Relaxed structures: P63mc ZnS(10-10) [4H polytype] on P-3m1 Tm2O2S(0001)

1 cell of ZnS(10-10) on 4 of Tm2O2S(0001), with [1-210] along [11-20]; the film is strained by +3.3% and −2.4% in the plane and +0.0% along its normal. The learned potential PET-MAD placed the film on the substrate, for up to three pairs of terminations. DFT then relaxed up to 6 Å on each side of the interface, with the rest of the substrate held and the rest of the film rigid, and the same atoms of each slab alone.

The interface (24 O, 36 S, 24 Tm and 24 Zn atoms), relaxed in r2SCAN+rVV10:
108
Lattice="3.7054 0 0 0 12.836 0 0 0 51.84" pbc="T T F"
O 3.705 2.14 6.676
O 1.852 5.349 6.676
O 3.705 8.558 6.676
O 1.852 11.767 6.676
Tm 1.851 1.07 7.297
Tm 3.704 4.279 7.297
Tm 1.851 7.488 7.297
Tm 3.704 10.697 7.297
S 3.704 0.001 9.197
S 1.852 3.21 9.197
S 3.704 6.419 9.197
S 1.852 9.628 9.197
Tm 3.703 2.139 11.086
Tm 1.85 5.348 11.086
Tm 3.703 8.557 11.086
Tm 1.85 11.766 11.086
O 1.853 1.07 11.706
O 0 4.279 11.706
O 1.853 7.488 11.706
O 0 10.697 11.706
O 0 2.139 13.379
O 1.853 5.348 13.379
O 0 8.557 13.379
O 1.853 11.766 13.379
Tm 1.853 1.07 13.944
Tm 0 4.279 13.944
Tm 1.853 7.488 13.944
Tm 0 10.697 13.944
S 0 0 15.779
S 1.853 3.209 15.779
S 0 6.418 15.779
S 1.853 9.627 15.779
Tm 0 2.139 17.615
Tm 1.853 5.348 17.615
Tm 0 8.557 17.615
Tm 1.853 11.766 17.615
O 1.853 1.07 18.18
O 0 4.279 18.18
O 1.853 7.488 18.18
O 0 10.697 18.18
O 0 8.538 19.839
O 0 2.156 19.865
O 1.853 5.338 19.854
O 1.853 11.775 19.858
Tm 1.853 1.063 20.419
Tm 0 4.29 20.411
Tm 1.853 7.493 20.418
Tm 0 10.679 20.432
S 1.853 9.567 22.203
S 0 0.067 22.26
S 1.853 3.255 22.32
S 0 6.373 22.28
Tm 1.853 11.654 24.027
Tm 0 2.186 24.096
Tm 1.853 5.422 24.104
Tm 0 8.514 24.222
O 0 10.624 24.437
O 1.853 7.424 24.646
O 1.853 1.186 24.654
O 0 4.383 24.967
Zn 1.853 0.999 26.652
S 1.853 11.623 26.692
Zn 0 4.418 27.037
S 0.001 8.435 27.146
S 0 2.099 27.378
Zn 0.001 10.672 27.566
S 1.853 5.262 28.168
Zn 1.853 7.665 28.239
Zn 0.001 1.149 29.587
S 0.001 11.665 29.666
Zn 1.852 4.466 30.469
S 1.854 8.401 30.505
S 1.853 2.102 30.58
Zn 1.854 10.729 30.631
S 3.705 5.253 31.673
Zn 0.002 7.616 31.667
Zn 1.854 1.201 32.736
S 1.853 11.673 32.726
Zn 3.705 4.408 33.844
S 0.003 8.463 33.839
Zn 3.705 10.826 33.841
S 0.002 2.047 33.851
S 1.852 5.253 34.961
Zn 1.855 7.616 34.954
Zn 0.002 1.201 36.023
S 0 11.673 36.013
S 1.854 2.047 37.138
Zn 1.852 4.408 37.131
S 1.855 8.463 37.127
Zn 1.852 10.826 37.129
S 3.705 5.253 38.248
Zn 0.002 7.616 38.241
Zn 1.854 1.201 39.31
S 1.853 11.673 39.3
S 0.001 2.038 40.409
Zn 0 4.394 40.422
S 0.001 8.453 40.427
Zn 0 10.814 40.375
Zn 1.853 7.484 41.442
S 1.853 5.183 41.584
S 3.703 11.692 42.58
Zn 0 1.477 42.677
Zn 1.849 10.574 43.133
S 1.852 8.385 43.708
S 1.851 1.952 43.844
Zn 1.853 4.244 43.88
Zn 3.704 7.153 44.266
S 0 5.111 44.956

The strained slab of P63mc ZnS(10-10) [4H polytype] alone (24 S and 24 Zn atoms), relaxed in r2SCAN+rVV10:
48
Lattice="3.7054 0 0 0 12.836 0 0 0 32" pbc="T T F"
S 1.852 11.522 6.53
Zn 1.856 0.728 7.222
S 0.002 8.363 7.646
Zn 3.705 10.656 7.606
S 0.003 1.959 7.785
Zn 3.704 4.149 8.352
Zn 1.856 7.888 8.812
S 1.852 5.267 8.909
S 0.004 11.597 9.905
Zn 0.004 1.063 10.048
S 1.857 2.031 11.068
Zn 1.857 4.391 11.109
S 1.858 8.45 11.083
Zn 1.857 10.805 11.061
S 0.004 5.251 12.187
Zn 0.007 7.614 12.18
Zn 1.859 1.198 13.25
S 1.858 11.671 13.24
S 0.006 2.044 14.365
Zn 0.004 4.405 14.358
S 0.007 8.461 14.353
Zn 0.004 10.823 14.355
S 1.857 5.251 15.475
Zn 1.859 7.614 15.468
Zn 0.006 1.198 16.537
S 0.005 11.671 16.527
Zn 1.857 4.405 17.645
S 1.86 8.461 17.641
Zn 1.857 10.823 17.642
S 1.859 2.044 17.652
S 0.004 5.251 18.762
Zn 0.007 7.614 18.755
Zn 1.859 1.198 19.824
S 1.858 11.671 19.814
S 0.006 2.035 20.923
Zn 0.005 4.392 20.936
S 0.006 8.451 20.941
Zn 0.005 10.812 20.889
Zn 1.858 7.481 21.956
S 1.857 5.18 22.098
S 0.002 11.689 23.094
Zn 0.005 1.474 23.191
Zn 1.854 10.572 23.647
S 1.856 8.383 24.221
S 1.856 1.95 24.358
Zn 1.857 4.242 24.393
Zn 0.003 7.15 24.78
S 0.005 5.108 25.47
